Relaxed surfaces of Y2Hf2Mo7O28 (C2/c)

Miller indices refer to the conventional cell with roughly a = 21.1 Å, b = 10.0 Å, c = 14.0 Å, beta = 113.3°. A slab's termination, or an adsorbate's site, needn't be the most stable one. Unless it was free, the lattice is the bulk crystal's, which may come from another functional.

A (111) slab (8 Hf, 28 Mo, 112 O and 8 Y atoms), relaxed in r2SCAN with the first 90 atoms held:
156
Lattice="11.5035 0 0 -0.6085 16.9724 0 0 0 31.5342" pbc="T T F"
Mo 3.246 3.846 11.914
Y 1.301 7.352 12.015
O 1.668 0.35 12.141
O 4.904 4.263 12.188
O 6.867 2.227 12.34
O 4.964 16.589 12.311
O 1.592 9.543 12.502
O 2.887 12.154 12.531
O 3.556 7.507 12.654
O 6.791 11.42 12.701
Y 7.159 4.418 12.827
Mo 5.214 7.924 12.928
O 10.146 13.128 12.888
O 8.137 8.934 12.998
O 8.777 6.105 13.117
O 6.143 6.468 13.228
O 10.84 8.016 13.186
O 2.656 2.924 13.377
Hf 0.984 1.776 13.514
Mo 1.937 10.934 13.504
O 5.877 14.073 13.533
Mo 9.02 16.305 13.534
O 10.636 0.813 13.628
Mo 9.224 7.679 13.692
O 7.287 16.661 13.862
O 0.429 11.587 14.118
Mo 6.538 12.496 14.112
Hf 5.354 15.953 14.202
O 1.501 6.847 14.342
O 5.303 8.959 14.334
O 8.748 3.546 14.462
O 3.379 15.558 14.631
O 9.575 15.165 14.707
O 0.081 3.127 14.785
O 6.043 3.724 14.781
O 2.931 10.428 14.828
O 1.781 0.532 14.948
O 8.073 12.762 14.869
O 5.6 0.853 15.068
O 0.711 14.657 15.111
Y 10.475 13.021 15.219
O 5.436 11.789 15.26
O 9.159 7.666 15.484
Mo 1.837 15.921 15.484
Mo 10.023 3.451 15.631
Mo 5.71 2.434 15.904
O 5.966 15.191 16.05
Mo 1.784 6.937 16.05
Y 4.65 9.836 16.316
O 9.689 11.069 16.274
O 2.911 8.2 16.423
O 10.133 5.033 16.466
O 2.448 5.353 16.586
O 4.149 2.758 16.75
O 7.051 10.095 16.665
O 0.69 12.43 16.707
O 9.69 2.161 16.753
O 5.549 7.692 16.827
O 0.242 7.299 16.903
O 6.985 2.339 17.073
O 9.822 13.898 17.2
O 2.121 16.011 17.192
Hf 9.771 6.905 17.332
Mo 8.586 10.362 17.422
O 3.192 11.271 17.416
O 7.838 6.197 17.672
Mo 5.9 15.178 17.842
O 5.097 5.072 17.907
Hf 3.245 4.11 18.02
Mo 6.105 6.553 18
O 9.247 8.785 18.001
Mo 1.684 11.923 18.03
O 1.573 2.961 18.157
O 4.284 14.841 18.348
O 8.981 16.39 18.306
O 6.348 16.753 18.417
O 6.988 13.923 18.536
O 4.978 9.73 18.646
Mo 9.911 14.933 18.606
Y 8.574 1.467 18.707
O 8.333 11.437 18.833
O 0.066 15.35 18.88
O 0.735 10.703 19.003
O 2.029 13.314 19.032
O 8.866 3.658 19.195
O 10.16 6.269 19.223
O 10.829 1.622 19.346
O 2.562 5.535 19.393
Y 2.321 15.505 19.519
Mo 0.984 2.039 19.62
O 1.858 9.343 7.414
O 5.57 12.652 7.697
O 4.195 9.013 8.856
Mo 2.555 9.467 8.954
Mo 5.982 12.866 9.306
O 7.118 14.224 9.396
O 2.639 0.213 9.462
O 10.84 3.885 9.451
O 2.537 11.321 9.488
O 6.771 11.332 9.931
Y 8.814 15.622 9.896
O 10.914 16.331 9.86
O 5.562 1.358 10.028
O 1.685 8.374 10.104
O 9.747 13.51 10.122
O 4.486 13.269 10.257
O 3.091 2.879 10.531
O 8.027 0.126 10.581
Mo 1.054 16.408 10.569
Hf 2.536 12.812 10.692
O 1.711 14.679 10.699
Mo 10.626 4.172 11.101
O 0.532 12.107 11.075
O 9.345 10.84 11.217
Mo 6.518 0.849 11.308
Mo 10.314 12.381 11.328
O 8.865 4.033 11.429
Hf 7.421 10.12 11.415
O 11.157 5.833 11.46
O 5.907 8.821 11.464
O 2.309 5.344 11.694
O 0.089 2.897 12.025
O 9.185 15.485 11.997
O 4.141 2.988 19.509
O 5.94 7.372 19.537
O 1.921 0.541 19.84
O 4.577 0.052 20.074
O 6.868 1.852 20.105
Hf 7.704 12.738 20.12
O 9.217 14.037 20.07
Mo 9.215 5.036 20.226
Mo 4.81 10.476 20.206
O 5.779 12.017 20.318
Mo 5.107 1.713 20.434
O 3.089 10.75 20.459
O 1.91 8.178 20.835
Hf 1.085 10.045 20.842
O 1.139 3.006 21.003
O 7.706 5.76 20.953
Mo 2.567 6.45 20.965
O 10.638 9.588 21.277
O 5.377 9.348 21.412
O 1.936 14.483 21.43
O 10.171 4.527 21.507
Y 6.311 7.235 21.638
O 8.353 11.525 21.603
O 4.211 6.527 21.674
O 1.084 11.537 22.046
O 4.893 2.001 22.083
O 1.591 5.672 22.072
O 8.006 8.633 22.138
Mo 9.143 9.991 22.229
Mo 1.066 13.391 22.58
O 10.93 13.844 22.679
O 9.555 10.205 23.837
O 1.764 13.515 24.12

A (10-1) slab (8 Hf, 28 Mo, 112 O and 8 Y atoms), relaxed in r2SCAN with the first 64 atoms held:
156
Lattice="9.8646 0 0 0 20.0128 0 0 0 29.3634" pbc="T T F"
Y 9.76 3.924 12.006
Y 5.037 13.931 12.006
Mo 3.786 4.458 12.268
Mo 1.146 14.464 12.268
O 8.256 5.684 12.444
O 3.936 9.174 12.383
O 6.541 15.69 12.444
O 0.996 19.181 12.383
O 2.113 4.274 12.715
O 6.278 7.664 12.729
O 2.819 14.28 12.715
O 8.519 17.671 12.729
O 5.958 0.588 12.794
O 8.839 10.594 12.794
O 0.521 1.886 12.991
O 4.412 11.892 12.991
Mo 1.295 0.44 13.545
Mo 3.638 10.446 13.545
O 3.09 0.768 13.629
Mo 7.515 6.789 13.557
O 1.843 10.774 13.629
Mo 7.282 16.796 13.557
O 4.836 4.02 13.67
O 0.096 14.026 13.67
Hf 0.347 9.403 13.761
Hf 4.585 19.409 13.761
O 8.767 7.939 14.13
O 6.03 17.945 14.13
O 9.244 4.018 14.268
O 5.553 14.024 14.268
O 1.829 8.1 14.439
O 3.103 18.107 14.439
O 6.762 5.894 14.924
O 8.035 15.901 14.924
O 4.312 9.976 15.095
O 0.621 19.983 15.095
O 3.835 6.055 15.234
O 1.098 16.062 15.234
Hf 5.28 4.591 15.602
Hf 9.517 14.598 15.602
O 6.775 3.22 15.734
O 9.769 9.974 15.693
O 8.022 13.227 15.734
O 5.028 19.981 15.693
Mo 8.57 3.548 15.818
Mo 2.583 7.205 15.807
Mo 6.227 13.555 15.818
Mo 2.349 17.212 15.807
O 9.344 2.102 16.372
O 5.453 12.108 16.372
O 3.907 3.4 16.569
O 1.346 6.33 16.634
O 7.046 9.721 16.648
O 1.026 13.407 16.569
O 3.587 16.336 16.634
O 7.751 19.727 16.648
O 3.324 8.31 16.919
O 1.608 18.317 16.919
O 8.868 4.82 16.98
O 5.928 14.826 16.98
Mo 8.719 9.537 17.095
Mo 6.078 19.543 17.095
Y 0.105 0.064 17.358
Y 4.827 10.07 17.358
O 7.826 5.708 7.509
O 6.971 15.714 7.509
O 0.19 2.02 7.639
O 4.742 12.026 7.639
O 5.639 3.938 8.36
O 9.158 13.944 8.36
O 2.965 1.766 8.569
O 1.967 11.772 8.569
Mo 6.978 5.212 8.876
Mo 7.819 15.218 8.876
Mo 1.118 1.582 8.977
Mo 3.815 11.588 8.977
Hf 4.665 2.502 9.193
O 0.095 7.886 9.246
Hf 0.267 12.508 9.193
O 4.837 17.893 9.246
O 4.286 9.957 9.458
O 0.646 19.964 9.458
O 6.15 6.616 9.633
O 8.647 16.622 9.633
O 5.979 1.237 9.919
O 8.818 11.243 9.919
O 8.082 4.456 9.983
O 2.802 7.645 10.046
O 6.715 14.462 9.983
O 2.13 17.651 10.046
O 0.776 2.703 10.295
O 4.156 12.709 10.295
Mo 1.102 7.449 10.539
Mo 3.83 17.456 10.539
Y 4.895 8.101 10.709
Y 0.037 18.108 10.709
O 4.158 3.34 10.872
O 0.775 13.346 10.872
O 0.793 5.761 10.973
O 6.661 9.719 11.038
O 4.14 15.768 10.973
O 8.136 19.725 11.038
Mo 7.023 0.973 11.408
Mo 7.774 10.979 11.408
O 7.889 2.408 11.811
O 4.121 6.078 11.821
O 6.908 12.414 11.811
O 0.811 16.085 11.821
O 0.699 8.567 11.943
O 4.233 18.573 11.943
O 5.631 5.428 17.421
O 9.166 15.434 17.421
O 9.053 7.916 17.542
O 5.743 17.923 17.542
O 1.975 1.58 17.553
O 2.957 11.587 17.553
Mo 2.841 3.015 17.955
Mo 2.091 13.021 17.955
O 1.729 4.275 18.325
O 3.204 14.282 18.325
O 5.725 8.233 18.39
O 9.072 18.24 18.39
O 5.707 0.648 18.492
O 9.09 10.655 18.492
Y 9.828 5.893 18.655
Y 4.969 15.899 18.655
Mo 6.035 6.545 18.825
Mo 8.762 16.551 18.825
O 9.088 1.285 19.068
O 5.709 11.292 19.068
O 7.735 6.35 19.318
O 7.062 16.356 19.318
O 3.886 2.751 19.444
O 3.149 9.539 19.38
O 1.046 12.758 19.444
O 1.783 19.545 19.38
O 1.217 7.379 19.73
O 3.715 17.385 19.73
O 9.218 4.037 19.905
O 5.579 14.043 19.905
O 5.027 6.108 20.117
O 9.77 16.115 20.117
Hf 5.2 1.486 20.17
Hf 9.597 11.493 20.17
Mo 8.747 2.406 20.386
Mo 6.05 12.412 20.386
Mo 2.046 8.782 20.487
Mo 2.886 18.789 20.487
O 6.899 2.222 20.794
O 7.898 12.228 20.794
O 4.226 0.05 21.004
O 0.706 10.057 21.004
O 9.674 1.968 21.724
O 5.122 11.975 21.724
O 2.894 8.286 21.855
O 2.039 18.293 21.855

A (101) slab (12 Hf, 42 Mo, 168 O and 12 Y atoms), relaxed in r2SCAN with the first 110 atoms held:
234
Lattice="9.8646 0 0 0 29.0818 0 0 0 30.2213" pbc="T T F"
O 1.829 2.452 11.93
O 3.103 16.992 11.93
O 0.521 11.893 12.035
O 7.965 13.177 11.973
O 4.412 26.434 12.035
O 6.832 27.718 11.973
O 8.767 2.237 12.205
Mo 2.583 4.067 12.178
Y 0.105 7.164 12.184
O 6.03 16.777 12.205
Mo 2.349 18.608 12.178
Y 4.827 21.705 12.184
O 4.211 14.449 12.548
O 0.722 28.99 12.548
O 1.346 5.183 12.633
O 3.587 19.723 12.633
O 6.278 1.075 13.034
O 8.519 15.616 13.034
O 5.654 6.35 13.119
O 9.143 20.891 13.119
Mo 7.515 2.191 13.488
O 3.835 4.021 13.462
Y 9.76 13.634 13.483
Mo 7.282 16.732 13.488
O 1.098 18.562 13.462
Y 5.037 28.175 13.483
O 9.344 8.905 13.631
O 5.453 23.446 13.631
O 6.762 3.806 13.737
O 1.9 7.622 13.694
O 8.035 18.347 13.737
O 3.033 22.163 13.694
O 8.868 6.122 13.864
O 5.928 20.663 13.864
O 2.113 13.133 14.095
Mo 3.786 13.616 14.077
O 2.819 27.674 14.095
Mo 1.146 28.157 14.077
O 4.836 12.159 14.259
O 0.096 26.7 14.259
O 6.775 9.949 14.385
O 8.022 24.49 14.385
O 9.244 11.613 14.505
O 5.553 26.154 14.505
Hf 5.28 4.963 14.643
Hf 9.517 19.504 14.643
Mo 8.57 10.008 14.719
Mo 6.227 24.549 14.719
O 4.09 0.893 14.833
O 0.842 15.433 14.833
O 3.907 9.263 14.895
O 1.026 23.804 14.895
O 8.256 1.636 14.955
O 6.541 16.177 14.955
Mo 2.884 7.8 15.111
Mo 2.049 22.34 15.111
O 3.907 6.336 15.326
O 8.256 13.963 15.266
O 1.026 20.877 15.326
O 6.541 28.504 15.266
O 0.842 0.166 15.388
O 4.09 14.706 15.388
Mo 8.57 5.591 15.503
Mo 6.227 20.132 15.503
Hf 5.28 10.636 15.579
Hf 9.517 25.177 15.579
O 9.244 3.986 15.716
O 5.553 18.527 15.716
O 6.775 5.65 15.836
O 8.022 20.191 15.836
O 4.836 3.44 15.962
O 0.096 17.981 15.962
Mo 3.786 1.983 16.144
O 2.113 2.466 16.127
Mo 1.146 16.524 16.144
O 2.819 17.007 16.127
O 8.868 9.477 16.357
O 5.928 24.018 16.357
O 1.9 7.977 16.527
O 6.762 11.793 16.484
O 3.033 22.518 16.527
O 8.035 26.334 16.484
O 9.344 6.694 16.59
O 5.453 21.235 16.59
Y 9.76 1.965 16.738
Mo 7.515 13.408 16.733
Y 5.037 16.506 16.738
Mo 7.282 27.949 16.733
O 3.835 11.578 16.759
O 1.098 26.119 16.759
O 5.654 9.249 17.103
O 9.143 23.79 17.103
O 6.278 14.524 17.187
O 8.519 29.065 17.187
O 1.346 10.417 17.589
O 3.587 24.957 17.589
O 4.211 1.15 17.673
O 0.722 15.691 17.673
Y 0.105 8.435 18.038
Mo 2.583 11.532 18.043
O 8.767 13.362 18.017
Y 4.827 22.975 18.038
Mo 2.349 26.073 18.043
O 6.03 27.903 18.017
O 7.965 2.422 18.249
O 0.521 3.706 18.186
O 6.832 16.963 18.249
O 4.412 18.247 18.186
O 1.829 13.147 18.292
O 3.103 27.688 18.292
O 2.177 7.833 7.255
O 2.755 22.373 7.255
O 9.421 4.995 7.883
O 5.376 19.536 7.883
O 4.12 5.87 8.002
O 0.813 20.411 8.002
Mo 3.312 7.441 8.436
Mo 1.62 21.982 8.436
O 4.488 8.935 8.681
O 0.445 23.476 8.681
O 0.741 14.032 8.89
O 4.191 28.572 8.89
Y 5.009 4.341 9.232
O 8.08 13.152 9.185
Y 9.788 18.882 9.232
O 6.717 27.693 9.185
O 7.159 4.077 9.327
O 7.638 18.618 9.327
Mo 8.927 4.421 9.387
O 0.184 11.09 9.372
Mo 5.87 18.962 9.387
O 4.749 25.631 9.372
O 4.385 2.263 9.514
O 0.547 16.804 9.514
O 9.835 2.878 9.737
O 4.962 17.418 9.737
O 1.843 0.643 9.838
O 3.09 15.184 9.838
O 2.489 7.272 9.941
O 2.444 21.813 9.941
Mo 3.669 0.656 9.982
Mo 1.263 15.197 9.982
Hf 4.613 10.14 10.195
Hf 0.319 24.681 10.195
O 5.725 6.314 10.3
O 6.012 11.51 10.308
O 5.957 14.507 10.33
O 9.072 20.855 10.3
O 8.785 26.051 10.308
O 8.84 29.048 10.33
O 2.893 10.907 10.548
Mo 7.04 13.071 10.488
O 2.04 25.448 10.548
Mo 7.757 27.612 10.488
O 9.308 5.651 10.609
O 5.489 20.192 10.609
O 3.38 4.624 10.729
O 1.552 19.165 10.729
Mo 1.018 10.761 10.796
Mo 3.914 25.302 10.796
Hf 0.341 1.313 10.975
Hf 4.592 15.854 10.975
O 0.651 9.084 11.223
O 4.281 23.625 11.223
O 4.114 0.167 11.619
O 5.081 8.831 11.608
O 0.818 14.708 11.619
O 9.716 23.372 11.608
Mo 6.072 7.297 11.683
O 7.742 7.718 11.662
Mo 8.725 21.838 11.683
O 7.054 22.259 11.662
Mo 6.072 8.302 18.538
Mo 8.725 22.842 18.538
O 0.818 0.891 18.603
O 5.081 6.768 18.613
O 7.742 7.881 18.56
O 4.114 15.432 18.603
O 9.716 21.309 18.613
O 7.054 22.422 18.56
O 0.651 6.515 18.999
O 4.281 21.056 18.999
Hf 0.341 14.286 19.246
Hf 4.592 28.826 19.246
Mo 1.018 4.838 19.425
Mo 3.914 19.379 19.425
O 3.38 10.975 19.492
O 1.552 25.516 19.492
O 9.308 9.948 19.613
O 5.489 24.489 19.613
Mo 7.04 2.528 19.733
O 2.893 4.692 19.673
Mo 7.757 17.069 19.733
O 2.04 19.233 19.673
O 5.957 1.092 19.891
O 6.012 4.089 19.913
O 5.725 9.285 19.921
O 8.84 15.633 19.891
O 8.785 18.63 19.913
O 9.072 23.825 19.921
Hf 4.613 5.459 20.026
Hf 0.319 20 20.026
Mo 1.263 0.402 20.24
Mo 3.669 14.943 20.24
O 2.489 8.327 20.28
O 2.444 22.868 20.28
O 3.09 0.415 20.383
O 1.843 14.956 20.383
O 9.835 12.721 20.485
O 4.962 27.262 20.485
O 4.385 13.336 20.707
O 0.547 27.877 20.707
O 0.184 4.509 20.849
Mo 8.927 11.178 20.834
O 4.749 19.05 20.849
Mo 5.87 25.719 20.834
O 7.159 11.522 20.895
O 7.638 26.063 20.895
O 8.08 2.447 21.037
Y 5.009 11.258 20.989
O 6.717 16.988 21.037
Y 9.788 25.799 20.989
O 0.741 1.567 21.331
O 4.191 16.108 21.331
O 4.488 6.664 21.54
O 0.445 21.205 21.54
Mo 3.312 8.158 21.785
Mo 1.62 22.699 21.785
O 4.12 9.729 22.219
O 0.813 24.27 22.219
O 9.421 10.604 22.339
O 5.376 25.145 22.339
O 2.177 7.766 22.966
O 2.755 22.307 22.966

A (010) slab (12 Hf, 42 Mo, 168 O and 12 Y atoms), relaxed in r2SCAN with the first 144 atoms held:
234
Lattice="13.8247 0 0 -5.7731 19.162 0 0 0 32.8341" pbc="T T F"
O 8.562 0.384 12.005
O 6.402 18.778 12.005
O -0.188 2.057 12.106
O 1.327 17.105 12.106
O 7.704 7.127 12.207
O 7.26 12.035 12.207
O 9.381 4.821 12.327
O 5.582 14.341 12.327
O 10.809 2.043 12.481
O -0.674 8.779 12.51
O 1.813 10.383 12.51
O 4.155 17.119 12.481
O -1.186 5.852 12.582
Mo 9.338 6.526 12.631
Mo 5.626 12.636 12.631
O 2.326 13.31 12.582
Mo 12.288 1.16 12.779
O 3.792 3.588 12.83
O -2.653 15.574 12.83
Mo 2.676 18.001 12.779
O 1.078 4.179 13.093
O 0.061 14.983 13.093
O 5.383 5.917 13.314
O 5.387 8.71 13.328
O 9.577 10.452 13.328
O 9.581 13.245 13.314
O 2.656 1.182 13.384
O -1.517 17.98 13.384
Mo 0.57 9.581 13.533
O 8.138 2.75 13.598
O 6.826 16.412 13.598
Mo -0.306 4.916 13.834
Mo 1.445 14.246 13.834
Mo 4.332 4.665 14.068
Mo -3.193 14.497 14.068
O 9.713 6.831 14.304
O 5.251 12.331 14.304
Mo 3.456 0 14.368
O 1.369 8.399 14.517
O -0.23 10.763 14.517
O 12.463 0.871 14.574
O 12.467 3.664 14.588
O 2.497 15.498 14.588
O 2.501 18.291 14.574
O 2.948 5.402 14.809
O -1.809 13.76 14.809
O 0.234 5.993 15.072
Mo 5.562 8.421 15.122
Mo 9.402 10.741 15.122
O 0.905 13.169 15.072
Mo 8.512 3.055 15.271
O 5.212 3.729 15.319
O -4.073 15.433 15.319
Mo 6.452 16.107 15.271
O 4.699 0.802 15.391
O 7.042 7.538 15.421
O 7.922 11.624 15.421
O -3.56 18.36 15.391
O 8.469 4.76 15.575
O 6.495 14.402 15.575
O 10.147 2.454 15.695
O 4.817 16.708 15.695
O 4.214 7.524 15.796
O -3.075 11.638 15.796
O 9.288 9.197 15.896
O 5.675 9.965 15.896
Hf 12.194 2.221 16.07
Hf 2.77 16.941 16.07
O 7.296 2.232 16.321
Y 2.021 6.961 16.312
Y -0.881 12.201 16.312
O 7.668 16.93 16.321
O 0.384 2.232 16.513
Y 8.933 6.961 16.522
Y 6.031 12.201 16.522
O 0.755 16.93 16.513
Hf 5.282 2.221 16.764
Hf -4.142 16.941 16.764
O 2.376 9.197 16.938
O -1.237 9.965 16.938
O 11.126 7.524 17.038
O 3.838 11.638 17.038
O 3.234 2.454 17.139
O -2.095 16.708 17.139
O 1.557 4.76 17.259
O -0.417 14.402 17.259
O 11.612 0.802 17.443
O 0.129 7.538 17.413
O 1.01 11.624 17.413
O 3.352 18.36 17.443
O 12.125 3.729 17.515
O 2.839 15.433 17.515
Mo 1.6 3.055 17.563
Mo -0.461 16.107 17.563
Mo -1.35 8.421 17.712
Mo 2.489 10.741 17.712
O 7.146 5.993 17.763
O 7.818 13.169 17.763
O 9.86 5.402 18.025
O 5.104 13.76 18.025
O 5.555 3.664 18.246
O -4.416 15.498 18.246
O 5.551 0.871 18.26
O 8.282 8.399 18.317
O 6.682 10.763 18.317
O -4.412 18.291 18.26
Mo 10.369 0 18.466
O 2.8 6.831 18.53
O -1.661 12.331 18.53
Mo 11.244 4.665 18.767
Mo 3.72 14.497 18.767
Mo 6.606 4.916 19
Mo 8.358 14.246 19
O 1.225 2.75 19.236
O -0.086 16.412 19.236
Mo 7.482 9.581 19.301
O 9.569 1.182 19.45
O 5.395 17.98 19.45
O -1.529 5.917 19.52
O -1.525 8.71 19.507
O 2.664 10.452 19.507
O 2.668 13.245 19.52
O 7.99 4.179 19.741
O 6.974 14.983 19.741
O 10.704 3.588 20.004
O 4.26 15.574 20.004
Mo 5.376 1.16 20.055
Mo -4.237 18.001 20.055
Mo 2.426 6.526 20.204
Mo -1.287 12.636 20.204
O 5.726 5.852 20.252
O 6.239 8.779 20.324
O 8.725 10.383 20.324
O 9.238 13.31 20.252
O 3.896 2.043 20.353
O -2.757 17.119 20.353
O 2.469 4.821 20.507
O -1.33 14.341 20.507
O 0.792 7.127 20.628
O 0.348 12.035 20.628
O 6.724 2.057 20.729
O 8.24 17.105 20.729
O 1.65 0.384 20.829
O -0.51 18.778 20.829
O 11.642 4.12 7.516
O 3.322 15.042 7.516
O 5.603 1.148 8.401
O 8.293 8.479 8.415
O 6.671 10.683 8.415
O -4.464 18.014 8.401
O 2.541 6.542 8.613
O -1.402 12.62 8.613
Mo 11.749 4.198 9.196
Mo 3.215 14.964 9.196
Mo 7.482 9.581 9.403
O -0.687 3.322 9.687
O -1.752 6.013 9.728
O 2.891 13.149 9.728
O 1.827 15.84 9.687
O 10.246 3.472 9.931
O 4.718 15.69 9.931
Mo 5.469 1.271 10.076
Mo -4.33 17.891 10.076
Mo 2.341 6.262 10.254
Mo -1.201 12.9 10.254
O 6.22 8.654 10.44
O 8.744 10.508 10.44
O 3.913 2.067 10.47
O 2.17 4.547 10.492
O -1.03 14.615 10.492
O -2.774 17.095 10.47
O 6.878 2.275 10.676
O 8.086 16.887 10.676
O 1.491 0.38 10.766
O 0.795 7.11 10.786
O 0.344 12.052 10.786
O -0.352 18.782 10.766
O 3.863 6.893 11.12
O -2.724 12.269 11.12
Hf -1.227 7.175 11.175
Hf 2.366 11.987 11.175
Y 8.891 2.63 11.432
Y 6.073 16.532 11.432
Y 2.024 2.433 11.496
Y -0.884 16.729 11.496
O 10.571 7.424 11.664
O 4.393 11.738 11.664
Hf 5.659 7.434 11.873
Hf 9.305 11.728 11.873
Hf -1.253 7.434 20.961
Hf 2.392 11.728 20.961
O 3.658 7.424 21.17
O -2.519 11.738 21.17
Y 8.936 2.433 21.338
Y 6.028 16.729 21.338
Y 1.978 2.63 21.402
Y -0.839 16.532 21.402
O 10.775 6.893 21.714
Hf 5.686 7.175 21.659
Hf 9.278 11.987 21.659
O 4.188 12.269 21.714
O 7.707 7.11 22.049
O 7.256 12.052 22.049
O 8.404 0.38 22.068
O 6.56 18.782 22.068
O -0.034 2.275 22.158
O 1.173 16.887 22.158
O 9.082 4.547 22.342
O 5.882 14.615 22.342
O 10.825 2.067 22.364
O -0.692 8.654 22.394
O 1.831 10.508 22.394
O 4.139 17.095 22.364
Mo 9.253 6.262 22.58
Mo 5.711 12.9 22.58
Mo 12.382 1.271 22.758
Mo 2.582 17.891 22.758
O 3.334 3.472 22.903
O -2.194 15.69 22.903
O 6.225 3.322 23.147
O 5.161 6.013 23.106
O 9.803 13.149 23.106
O 8.739 15.84 23.147
Mo 0.57 9.581 23.431
Mo 4.836 4.198 23.638
Mo -3.697 14.964 23.638
O 9.453 6.542 24.221
O 5.511 12.62 24.221
O 12.516 1.148 24.433
O 1.381 8.479 24.419
O -0.241 10.683 24.419
O 2.448 18.014 24.433
O 4.73 4.12 25.318
O -3.591 15.042 25.318

A (110) slab (8 Hf, 28 Mo, 112 O and 8 Y atoms), relaxed in r2SCAN with the first 96 atoms held:
156
Lattice="11.5035 0 0 -4.8381 12.9505 0 0 0 34.9026" pbc="T T F"
Mo 5.71 0.425 12.128
O 0.762 11.59 12.23
O -3.057 11.254 12.293
O 5.097 3.719 12.479
Hf 1.124 9.54 12.456
O 4.149 1.14 12.684
O 5.917 6.442 12.791
O 1.648 7.585 12.855
O 9.69 0.631 12.996
O -1.343 5.424 12.988
O -0.85 9.424 13.027
Hf 3.245 2.953 13.074
O 6.985 0.948 13.178
O 5.346 9.126 13.295
O 2.562 4.883 13.513
Mo -2.392 10.175 13.57
O 1.573 2.041 13.785
O 7.984 8.9 13.903
Mo 2.309 6.533 14.165
O 8.866 3.174 14.313
O 1.736 9.843 14.431
Mo 9.211 4.882 14.451
O 7.703 5.758 14.64
O 3.844 7.153 14.676
Y 6.245 7.555 14.841
Y 8.574 1.046 15.028
O -2.109 11.134 14.986
O 3.907 2.909 15.052
O 10.829 1.509 15.495
Mo 0.984 2.008 15.514
O 1.206 6.522 15.513
O 6.611 2.22 15.687
O 4.752 12.035 15.744
O 2.118 12.402 15.651
O -1.299 5.133 15.846
Mo 1.671 10.758 15.972
O 5.592 9.33 16.084
O 1.073 3.62 16.183
Mo 4.994 2.193 16.295
O 7.964 7.818 16.421
O 1.914 0.916 16.523
O 4.547 0.548 16.616
O 0.055 10.73 16.58
O 5.459 6.429 16.754
Mo 5.681 10.943 16.753
O -4.164 11.441 16.772
O 2.758 10.042 17.215
Y -1.909 11.904 17.24
O 8.774 1.816 17.281
Y 0.42 5.395 17.426
O 2.822 5.797 17.591
O -1.038 7.192 17.627
O 4.929 3.108 17.836
Mo -2.545 8.068 17.816
O -2.2 9.777 17.954
Mo 4.357 6.417 18.102
O -1.319 4.05 18.364
O 5.092 10.909 18.482
Mo 9.058 2.776 18.697
O 4.104 8.067 18.754
O 1.32 3.824 18.972
O -0.32 12.003 19.089
O 7.516 3.527 19.24
Hf 3.42 9.997 19.193
O 8.008 7.527 19.279
O -3.025 12.32 19.271
O 5.018 5.366 19.412
O 0.749 6.508 19.476
O 2.516 11.81 19.583
Hf 5.541 3.411 19.811
O 1.569 9.231 19.788
O 5.904 1.361 20.038
O 9.722 1.697 19.974
Mo 0.955 12.525 20.139
O 3.608 2.98 20.468
Mo 0.561 7.915 20.472
Mo 1.875 3.455 20.565
O -1.173 8.39 20.57
Mo -3.357 11.796 20.898
O -3.468 10.01 21
O 4.217 9.674 21.064
Hf 8.398 7.96 21.227
O 0.867 2.139 21.25
O 6.585 12.51 21.455
O 1.687 4.862 21.562
O 8.922 6.005 21.626
Hf 10.519 1.373 21.844
O 5.931 3.844 21.759
O 6.424 7.843 21.798
O 0.623 12.001 21.766
O -2.083 12.318 21.948
O 1.116 7.546 22.065
O 9.836 3.303 22.284
Mo 4.882 8.595 22.34
O 8.847 0.461 22.556
O 3.755 7.32 22.674
O -2.417 7.908 7.638
O 1.536 10.641 7.9
O 2.871 8.105 8.223
O 1.246 3.097 8.622
O 6.574 7.614 8.785
Mo 2.266 9.614 9.028
Y 4.423 6.887 9.078
Mo 8.277 7.992 9.105
O 2.872 5.321 9.172
O -3.177 9.769 9.665
O 3.702 10.351 9.698
Mo 1.656 4.206 9.824
O 5.551 5.333 10.21
O -2.496 6.703 10.196
O 0.14 5.127 10.303
O 8.84 0.55 10.404
O 1.143 9.233 10.446
O 5.988 0.952 10.535
Hf -3.979 11.397 10.615
O 0.123 0.292 10.697
O 4.296 7.932 10.978
O 5.919 10.545 11.048
O 10.11 2.967 11.149
Hf -1.698 4.981 11.141
O 2.367 3.3 11.196
Mo 10.075 1.134 11.37
O 7.85 4.542 11.663
Mo 6.118 5.01 11.832
Mo 4.587 9.485 11.792
O 3.1 10.254 12.272
Mo -1.849 4.97 22.957
O 4.371 1.777 23.067
O -2.547 8.339 23.135
Mo 4.955 3.426 23.29
O -0.257 5.525 23.515
O 3.569 4.515 23.624
Y 1.954 6.034 23.569
O -0.104 1.249 23.691
O 5.503 9.501 23.698
O 2.811 9.641 23.696
Y -0.538 12.592 23.736
Mo 8.166 0.261 24.265
O 8.601 4.968 24.263
O 1.564 12.94 24.31
O -1.221 10.596 24.371
O 5.981 3.446 24.619
Mo -2.192 9.151 24.733
O 2.535 0.444 24.801
O 4.181 11.871 25.042
O 8.527 1.66 25.129
Mo 0.853 0.871 25.204
O 2.064 7.371 25.231
Mo 2.537 9.118 25.347
O 7.785 9.587 25.555
O -1.301 8.099 25.7
Y 5.763 10.486 25.693
O 1.288 10.078 26.014
O 6.773 12.427 26.031
O 0.869 2.223 26.215
O 4.075 9.287 26.303
